Relaxed surfaces of La16Ni8O33 (I-4)

Miller indices refer to the conventional cell with roughly a = 7.8 Å, c = 25.4 Å. A slab's termination, or an adsorbate's site, needn't be the most stable one. Unless it was free, the lattice is the bulk crystal's, which may come from another functional.

A (001) slab (16 La, 8 Ni and 33 O atoms), relaxed in r2SCAN with the first 17 atoms held:
57
Lattice="7.75 0 0 0.0006 7.7499 0 0 0 26.4016" pbc="T T F"
La 1.884 3.896 11.799
La 5.85 3.868 11.795
La 1.903 0.069 11.86
La 5.858 7.662 11.852
O 0.097 2.383 12.144
O 3.68 1.96 12.233
O 7.624 5.378 12.154
O 4.069 5.797 12.231
O 0.005 0.003 13.201
O 5.376 0.11 14.245
O 5.79 3.689 14.17
O 1.951 4.075 14.168
O 2.383 7.64 14.258
La 7.66 1.898 14.543
La 0.064 5.851 14.547
La 3.868 1.891 14.603
La 3.896 5.858 14.606
O 4.2 2.05 7.839
O 3.723 5.61 7.844
O 0.283 6 7.839
O 7.609 1.58 7.867
La 5.551 3.979 8.205
La 1.704 0.074 8.29
La 5.74 0.211 8.277
La 1.844 4.163 8.258
O 7.45 3.891 9.632
O 1.929 2.235 9.8
O 5.762 6.092 9.84
O 3.583 0.077 9.882
Ni 3.829 1.974 10.004
Ni 7.704 1.998 9.977
O 4.044 3.88 10.028
Ni 7.701 5.819 9.99
Ni 3.851 5.863 10.019
O 1.924 5.678 10.122
O 0.162 0.049 10.196
O 5.736 1.726 10.19
O 1.724 2.011 16.204
O 0.047 7.589 16.209
O 5.678 5.823 16.287
Ni 1.996 0.042 16.425
Ni 5.816 0.046 16.41
O 3.876 3.701 16.368
Ni 1.97 3.918 16.396
Ni 5.859 3.896 16.382
O 6.088 1.986 16.549
O 0.073 4.164 16.52
O 2.232 5.817 16.607
O 3.889 0.295 16.768
La 0.204 2.002 18.118
La 4.163 5.907 18.146
La 0.073 6.042 18.113
La 3.971 2.196 18.195
O 1.579 0.138 18.533
O 2.044 3.541 18.56
O 5.603 4.021 18.556
O 6.001 7.469 18.563

A (105) slab (48 La, 24 Ni and 99 O atoms, net moment 0.5 μB), relaxed in r2SCAN with the first 87 atoms held:
171
Lattice="7.75 0 0 3.875 23.1124 0 0 0 31.0565" pbc="T T F"
O 5.813 17.172 12.066
O 7.847 8.667 12.414
La 7.813 12.883 12.537
La 5.765 1.29 12.635
La 1.972 1.388 12.578
La 3.895 12.922 12.583
O 3.68 8.361 12.719
O 5.825 20.061 12.664
O 5.793 3.82 12.882
O 7.767 15.394 12.917
O 9.67 19.759 12.873
Ni 3.879 3.93 13.04
Ni 7.75 3.873 13.012
Ni 5.786 15.466 13.032
Ni 9.706 15.473 13.029
O 1.959 4.003 13.114
O 1.95 11.188 13.188
O 3.855 15.631 13.275
O 11.459 22.44 13.333
O 7.927 22.54 13.268
La 1.903 6.571 13.438
O 5.789 10.865 13.4
La 7.773 18.015 13.398
La 3.827 18.064 13.392
La 5.857 6.436 13.516
O 7.741 2.093 13.819
O 3.872 2.22 14.027
O 5.838 13.746 13.98
O 9.689 13.899 14.214
O 7.755 7.247 14.598
La 3.868 9.594 14.743
La 7.659 9.567 14.69
La 9.69 21.228 14.728
O 9.551 16.819 14.786
La 5.801 21.173 14.769
O 4.068 5.079 14.851
O 1.957 0.582 15.006
O 7.623 4.685 15.014
O 5.926 16.532 14.977
Ni 7.743 0.66 15.098
Ni 5.817 12.184 15.101
Ni 9.678 12.203 15.099
Ni 3.862 0.665 15.153
O 5.774 0.693 15.243
O 3.846 12.246 15.184
O 7.774 12.238 15.161
O 4.055 19.399 15.307
O 5.375 7.906 15.414
O 7.558 19.323 15.373
La 1.883 3.25 15.525
La 5.849 3.224 15.537
O 2.382 7.729 15.545
La 7.704 14.78 15.505
La 3.941 14.75 15.553
O 1.903 10.544 16.054
O 7.742 22.143 16.132
O 5.812 10.676 16.292
O 3.877 22.223 16.271
O 7.846 2.17 16.64
La 3.895 6.425 16.808
La 7.812 6.387 16.763
La 5.846 18.004 16.803
O 3.679 1.864 16.945
O 5.825 13.565 16.89
La 9.639 17.906 16.861
O 7.766 8.898 17.142
O 9.669 13.262 17.099
O 9.667 20.436 17.108
Ni 3.875 20.488 17.237
Ni 1.955 8.976 17.255
Ni 5.786 8.969 17.257
Ni 7.754 20.546 17.266
O 5.834 20.619 17.34
O 1.949 4.692 17.413
O 3.854 9.134 17.5
O 7.926 16.044 17.494
O 5.789 4.369 17.625
La 7.772 11.518 17.624
La 3.827 11.568 17.618
O 3.709 15.943 17.559
La 1.902 0.075 17.663
La 9.731 23.051 17.741
O 3.866 18.709 18.044
O 5.837 7.25 18.206
O 7.746 18.836 18.252
O 1.939 7.403 18.44
O 7.754 0.75 18.823
O 7.6 12.127 7.868
La 1.901 7.228 8.595
La 5.774 7.577 8.616
O 5.751 9.936 8.744
Ni 7.743 10.516 8.822
O 3.851 14.243 8.781
O 3.893 5.944 8.97
O 2.055 10.752 8.961
La 9.534 13.11 8.996
O 7.621 5.903 9.1
Ni 3.905 10.395 9.051
La 5.919 13.065 9.06
O 7.729 14.533 9.111
O 7.98 8.619 9.434
O 5.69 17.18 9.49
O 3.606 8.575 9.582
La 4.017 15.981 10.349
La 7.555 16.241 10.482
La 5.99 4.503 10.596
La 2.058 4.342 10.656
O 4.147 11.391 10.742
O 7.605 11.391 10.716
Ni 5.754 18.67 10.841
O 7.781 18.926 10.85
O 1.932 6.866 10.887
Ni 7.76 7.216 10.91
O 5.786 7.289 10.885
O 3.812 19.027 10.896
Ni 3.839 7.173 10.968
O 9.678 22.623 10.999
O 7.869 3.041 11.062
Ni 9.683 18.813 11.106
O 5.818 22.722 11.062
O 3.698 2.805 11.237
O 5.642 14.322 11.208
La 1.909 9.825 11.25
La 5.875 9.791 11.35
La 3.906 21.416 11.333
La 7.703 21.386 11.332
O 9.793 13.9 11.371
O 9.748 16.969 11.642
O 4.008 5.508 11.911
O 7.647 5.641 12.073
La 7.616 3.095 18.886
La 3.857 3.211 18.903
O 9.433 10.071 18.96
La 5.879 14.542 19.047
La 9.587 14.526 19.04
O 5.837 17.167 19.145
O 8.05 21.798 19.054
O 5.928 9.808 19.201
O 7.685 13.107 19.17
Ni 7.733 17.083 19.218
Ni 1.932 5.768 19.311
O 3.899 13.234 19.256
Ni 3.864 17.219 19.265
O 9.63 17.281 19.315
O 3.678 21.243 19.313
O 3.844 5.75 19.372
Ni 5.822 5.742 19.42
O 7.781 5.816 19.371
O 5.378 1.589 19.472
La 7.787 8.466 19.656
La 9.805 19.659 19.723
La 4.099 8.363 19.763
La 5.597 19.825 19.86
O 2.285 1.398 20.042
O 1.839 4.059 20.084
O 7.731 15.631 20.234
O 5.885 4.193 20.687
O 3.853 18.669 20.686
La 0.213 0.01 21
La 7.779 23.099 21.001
O 5.66 7.02 21.083
O 1.968 6.715 21.243
Ni 5.823 2.276 21.313
O 5.927 21.656 21.286
O 7.864 2.509 21.373
Ni 2.037 2.712 21.469
O 3.886 2.801 21.625
La 7.903 5.173 21.716
La 3.796 5.247 21.776
O 5.919 0.376 21.973
O 1.907 4.081 22.722

A (110) slab (32 La, 16 Ni and 66 O atoms, net moment 2 μB), relaxed in r2SCAN with the first 48 atoms held:
114
Lattice="10.9605 0 0 5.4794 12.6014 0 0 0 26.6292" pbc="T T F"
O 6.879 5.377 11.721
O 12.464 5.367 11.827
O 14.95 11.635 11.787
Ni 1.37 3.114 11.95
La 4.086 4.868 11.901
La 9.587 4.888 11.879
La 6.785 7.709 11.94
Ni 15.059 9.479 11.936
La 12.356 11.261 11.868
La 4.184 1.347 11.958
La 9.554 1.402 11.969
Ni 6.867 3.171 11.951
O 9.801 7.221 11.987
La 12.294 7.737 11.962
Ni 9.575 9.433 11.958
La 6.873 11.196 11.972
O 1.224 0.969 12.056
O 4.226 7.225 12.076
O 9.195 11.555 12.159
O 7.089 1.058 12.333
O 2.762 3.194 13.325
O 5.466 3.306 13.329
O 10.973 3.29 13.3
O 8.209 3.463 13.295
O 8.203 9.139 13.318
O 13.717 9.409 13.286
O 5.433 9.57 13.306
O 10.998 9.59 13.305
O 9.361 1.045 14.294
O 7.235 11.546 14.434
O 4.263 0.968 14.548
O 12.208 7.235 14.534
La 1.28 1.343 14.645
La 9.568 11.2 14.627
La 6.899 1.405 14.663
Ni 4.112 3.123 14.668
Ni 9.571 3.169 14.665
La 12.345 4.866 14.7
O 6.64 7.224 14.659
La 4.133 7.732 14.663
La 9.664 7.714 14.658
Ni 6.861 9.43 14.661
Ni 12.341 9.488 14.678
La 6.87 4.892 14.757
O 3.962 5.377 14.805
La 15.041 11.253 14.774
O 12.457 11.632 14.828
O 9.552 5.381 14.881
O 8.15 3.296 7.939
O 5.574 9.461 7.923
O 13.835 9.259 7.988
O 5.532 2.842 8.093
O 3.444 1.13 8.676
La 7.121 1.342 9.034
Ni 9.539 3.24 9.145
La 4.197 7.799 9.064
La 15.168 11.126 9.08
O 9.766 0.966 9.212
Ni 4.198 2.703 9.218
La 6.862 4.772 9.159
Ni 6.843 9.242 9.155
Ni 12.483 9.589 9.177
O 12.893 11.565 9.209
O 6.963 7.213 9.333
La 1.205 1.342 9.375
La 12.458 5.038 9.447
La 9.457 11.438 9.42
O 9.472 5.362 9.502
O 3.768 5.497 9.484
O 11.932 7.209 9.52
La 9.577 7.6 9.454
O 7.032 11.747 9.614
O 5.389 0.164 10.424
O 11.029 3.276 10.437
O 10.92 9.708 10.388
O 2.764 2.968 10.479
O 8.247 9.35 10.48
O 8.233 2.992 10.589
O 5.391 3.142 10.599
O 5.463 9.419 10.611
O 13.703 9.243 10.651
O 2.731 3.036 15.919
O 11.038 3.005 15.99
O 8.284 9.336 15.963
O 10.913 9.457 15.983
O 5.379 3.306 16.097
O 13.631 9.254 16.094
O 16.376 12.526 16.094
O 8.328 2.975 16.193
O 5.559 9.571 16.153
O 12.357 5.37 17.11
O 9.506 11.675 17.085
O 9.72 7.24 17.171
Ni 6.825 3.13 17.345
La 9.725 4.841 17.305
La 3.946 5.046 17.321
O 7.028 5.173 17.285
La 6.931 7.683 17.342
La 7.1 11.301 17.291
O 6.648 1.163 17.441
La 4.025 1.48 17.412
O 4.343 7.455 17.404
La 12.113 7.749 17.351
Ni 9.571 9.419 17.421
Ni 15.023 9.473 17.421
La 12.155 11.311 17.409
La 9.799 1.286 17.488
O 1.73 1.045 17.619
Ni 1.424 3.098 17.568
O 14.482 11.287 17.734
O 7.882 9.357 18.487
O 11.213 9.496 18.529
O 10.565 3.114 18.561
O 3.337 3.357 18.556

A (112) slab (48 La, 24 Ni and 99 O atoms), relaxed in r2SCAN with the first 67 atoms held:
171
Lattice="10.9605 0 0 -0.0009 13.7418 0 0 0 30.2669" pbc="T T F"
O 6.704 9.666 12.108
La 4.133 3.272 12.17
La 9.664 3.257 12.158
La 4.073 10.098 12.2
La 9.663 10.051 12.168
O 1.608 9.636 12.397
Ni 6.861 4.83 12.845
Ni 1.381 4.876 12.883
Ni 1.387 11.727 12.889
Ni 6.849 11.675 12.865
La 9.568 6.466 13.52
O 7.235 6.86 13.48
La 4.106 13.33 13.508
La 9.566 13.303 13.52
O 1.399 0.1 13.558
O 6.984 0.048 13.651
La 4.081 6.456 13.676
O 1.497 6.783 13.877
O 2.729 4.159 14.051
O 8.239 4.161 14.081
O 10.942 4.226 14.115
O 5.497 4.407 14.163
O 3.88 8.842 14.19
O 8.242 11.2 14.158
O 5.492 11.298 14.174
O 10.946 11.301 14.207
O 2.728 11.458 14.238
O 9.742 8.67 14.392
O 4.321 1.685 14.537
O 9.707 1.652 14.62
La 6.759 8.976 14.63
La 1.305 2.151 14.688
La 6.814 2.168 14.72
La 1.418 9.026 14.672
Ni 4.095 3.725 15.393
Ni 9.579 3.776 15.391
O 5.487 7.184 15.386
Ni 4.09 10.643 15.377
Ni 9.592 10.599 15.362
La 6.876 5.437 16.039
La 1.393 5.336 16.109
O 9.47 5.812 16.113
La 1.389 12.186 16.149
La 6.864 12.185 16.086
O 3.715 5.59 16.423
O 9.442 12.611 16.386
O 2.723 2.913 16.522
O 8.222 9.972 16.543
O 4.071 12.585 16.458
O 8.237 3.173 16.6
O 2.742 9.945 16.624
O 5.492 9.961 16.606
O 10.94 10.142 16.649
O 5.518 3.331 16.691
O 10.913 3.313 16.683
O 6.728 0.682 16.879
O 1.16 0.622 16.989
O 1.223 7.48 17.133
La 4.184 1.072 17.183
La 9.613 1.086 17.195
La 4.183 7.865 17.193
La 9.554 7.912 17.225
O 7.088 7.451 17.422
Ni 1.381 2.644 17.87
Ni 6.861 2.691 17.908
Ni 1.369 9.489 17.891
Ni 6.867 9.541 17.914
O 2.017 9.168 7.91
Ni 1.411 0.34 8.083
O 7.593 2.643 8.141
Ni 6.747 7.231 8.105
Ni 1.342 7.513 8.074
Ni 6.792 1.065 8.418
O 2.845 13.135 8.626
O 1.434 2.1 8.703
O 5.374 6.211 8.67
La 4.134 8.531 8.723
O 6.718 8.982 8.729
La 4.011 1.571 8.823
La 9.652 1.679 8.783
La 9.478 8.571 8.91
O 8.109 6.43 9.05
O 0.011 6.608 8.978
O 0.059 13.251 9.006
O 2.58 6.509 9.089
O 5.561 13.51 9.078
O 8.137 13.595 9.144
O 9.022 10.746 9.495
La 6.798 4.305 9.623
La 1.468 11.125 9.567
La 6.782 11.281 9.645
O 4.241 3.684 9.706
O 9.949 3.756 9.736
La 1.36 4.353 9.746
O 4.139 10.631 9.672
O 0.268 9.287 10.133
Ni 4.125 5.847 10.197
Ni 9.594 5.807 10.211
Ni 9.534 12.621 10.18
Ni 4.084 12.684 10.18
O 4.072 7.944 11.041
O 3.859 1.058 11.137
La 6.89 0.545 11.231
La 1.295 0.568 11.188
La 1.427 7.519 11.192
La 6.847 7.467 11.208
O 9.655 1.064 11.253
O 9.229 7.867 11.281
O 8.223 5.15 11.442
O 2.659 12.223 11.445
O 2.748 5.315 11.533
O 10.936 12.085 11.498
O 0.017 5.546 11.607
O 5.477 5.483 11.583
O 8.225 12.213 11.591
O 5.442 12.34 11.601
O 1.259 2.84 11.866
O 6.675 2.782 11.913
O 1.583 4.695 18.43
La 4.02 4.256 18.546
O 6.92 11.598 18.538
La 4.057 11.134 18.592
La 9.567 11.161 18.607
O 1.514 11.596 18.603
La 9.591 4.242 18.703
O 6.947 4.586 18.755
O 2.806 1.956 19.024
O 5.476 2.029 19.086
O 8.257 1.983 19.099
O 10.881 2.156 19.123
O 2.772 8.964 19.137
O 5.443 9.103 19.195
O 8.282 9.101 19.201
O 10.921 9.135 19.208
O 9.642 6.491 19.414
O 4.208 6.434 19.47
O 9.707 13.291 19.568
O 4.205 13.436 19.597
La 1.376 6.808 19.71
La 1.322 0.078 19.799
La 6.819 6.795 19.81
La 6.903 13.697 19.804
Ni 4.134 1.567 20.324
Ni 4.105 8.514 20.425
Ni 9.598 8.605 20.45
Ni 9.597 1.729 20.461
O 4.083 3.399 20.853
O 9.121 3.842 20.992
O 3.807 10.758 21.002
La 6.808 3.172 21.058
La 1.417 10.008 21.072
La 6.909 9.967 21.107
O 9.371 10.722 21.088
O 0.757 5.195 21.26
O 2.854 0.965 21.521
O 5.46 1.083 21.501
O 2.781 7.855 21.525
O 8.289 7.883 21.538
O 10.943 7.996 21.544
O 8.294 1.006 21.56
O 10.951 1.198 21.608
O 5.457 8.086 21.596
O 6.468 12.162 21.648
O 6.44 5.297 21.713
O 1.031 12.204 21.67
La 1.813 3.187 21.86
La 9.703 5.974 21.918
La 4.248 12.797 21.992
La 9.766 12.865 21.985
La 4.203 5.955 22.185
O 2.912 4.495 23.222
